Relaxed crystal structures

Bi4SiS7 (P-3m1), relaxed in HSE06+D3:
{"group": "P-3m1", "cell": {"a": 3.911, "c": 21.188}, "sites": [["Bi", "2d", "1/3", "2/3", 0.1536], ["Bi", "2d", "1/3", "2/3", 0.4123], ["Si", "1a", 0, 0, 0], ["S", "1b", 0, 0, 0.5], ["S", "2c", 0, 0, 0.2223], ["S", "2d", "1/3", "2/3", 0.6564], ["S", "2d", "1/3", "2/3", 0.9358]]}

Sb2S3 (Fd-3m), relaxed in HSE06+D3:
{"group": "Fd-3m", "origin": 1, "cell": {"a": 13.36}, "sites": [["Sb", "32e", 0.8879, 0.8879, 0.8879], ["S", "48f", 0.2015, 0, 0]]}
